Relaxed point defects in HfSeO (P213)

Each is one defect in a periodic cell, named by the atoms that it adds and removes. Nearby atoms may have rearranged, and its site needn't be the most stable one. Unless it was free, the lattice is the bulk crystal's, which may come from another functional.

One O vacancy (Hf36O35Se36, charge +2), loosely relaxed in r2SCAN:
107
Lattice="0 -5.8057 -11.6113 -11.6113 0 5.8057 -5.8057 11.6113 0" pbc="T T T"
O -0.871 -3.773 -10.737
Se -3.829 -3.827 -9.628
Se -3.835 1.977 -9.617
O -4.938 4.931 -9.574
O -4.927 -0.875 -9.54
Hf -6.25 3.346 -9.164
Hf -6.246 -2.458 -9.121
Hf -3.324 -0.438 -8.256
Hf -9.127 5.363 -8.286
Hf -9.141 -0.455 -8.23
Se -6.735 -4.893 -7.794
O -7.817 -2.03 -7.776
O -1.975 -2.014 -7.843
Se -6.719 0.908 -7.759
O -7.82 3.774 -7.843
Se -6.707 6.728 -7.794
O -9.58 -4.942 -6.677
Se -10.679 -1.968 -6.72
Se -4.847 -1.974 -6.707
O -3.743 0.884 -6.665
Se -10.66 3.823 -6.742
Se -4.887 3.812 -6.732
O -9.545 6.67 -6.703
O -9.548 0.858 -6.642
Hf -2.4 -3.353 -6.3
Hf -8.233 2.456 -6.277
Hf -8.264 -3.383 -6.24
Hf -14.092 2.459 -6.238
Hf -11.159 -5.354 -5.351
Hf -11.211 0.493 -5.408
Hf -5.324 0.493 -5.36
Hf -11.125 6.205 -5.407
Hf -5.409 6.202 -5.321
O -6.606 -3.826 -4.987
O -6.628 7.859 -4.966
Se -13.598 -0.929 -4.88
Se -1.928 -0.918 -4.899
O -6.689 2.014 -4.917
O -12.51 2.063 -4.927
Se -13.6 4.902 -4.883
Se -7.791 4.858 -4.867
Se -7.771 -1.032 -4.639
Se -9.696 2.105 -3.878
Se -9.51 7.735 -3.891
Se -9.633 -3.823 -3.832
O -10.787 -0.793 -3.822
O -4.803 -0.836 -3.812
Se -3.819 1.999 -3.821
O -4.954 4.906 -3.739
O -10.774 4.992 -3.74
Hf -5.91 -2.529 -3.546
Hf -12.037 -2.45 -3.382
Hf -6.263 3.33 -3.329
Hf -12.108 3.409 -3.346
Hf -6.27 9.169 -3.342
Hf -9.345 -0.097 -2.532
Hf -14.996 5.381 -2.457
Hf -3.302 -0.41 -2.431
Hf -9.155 5.345 -2.429
Hf -3.369 5.316 -2.406
Se -6.805 0.88 -1.958
Se -12.519 0.961 -1.963
O -13.652 3.835 -2.012
O -7.843 3.767 -2.009
Se -6.744 6.731 -1.962
Se -12.652 6.983 -1.972
O -7.843 9.583 -2.03
Se -10.441 -1.966 -1.037
Se -10.733 9.64 -1
O -3.785 0.876 -0.86
Se -4.898 3.803 -0.901
Se -10.706 3.875 -0.909
O -9.584 6.693 -0.876
O -9.622 1.002 -0.836
O -15.443 6.63 -0.805
O -3.781 6.653 -0.839
Hf -14.058 2.488 -0.433
Hf -8.241 2.499 -0.389
Hf -2.46 2.455 -0.43
Hf -8.254 8.261 -0.438
Hf -14.148 8.071 -0.105
Hf -5.361 0.449 0.453
Hf -11.165 0.478 0.498
Hf -5.353 6.242 0.477
Hf -11.125 6.262 0.476
Se -7.779 -0.995 0.875
O -6.674 2.017 0.901
O -12.477 2.059 0.893
Se -13.586 4.91 0.947
O -6.67 7.828 0.875
Se -7.775 10.681 0.915
Se -7.774 4.881 0.965
O -12.454 7.805 0.997
O -10.727 -0.884 2.032
Se -9.634 1.991 2.013
Se -9.609 7.786 1.995
O -10.724 10.746 2.018
O -10.728 4.953 2.056
Se -15.495 7.722 2.096
Hf -12.051 3.378 2.479
Hf -12.035 9.188 2.502
Hf -9.156 -0.452 3.355
Se -12.527 0.942 3.84
O -13.642 3.767 3.791
Se -12.556 6.74 3.85
O -13.646 9.583 3.78
Se -16.496 9.639 4.881
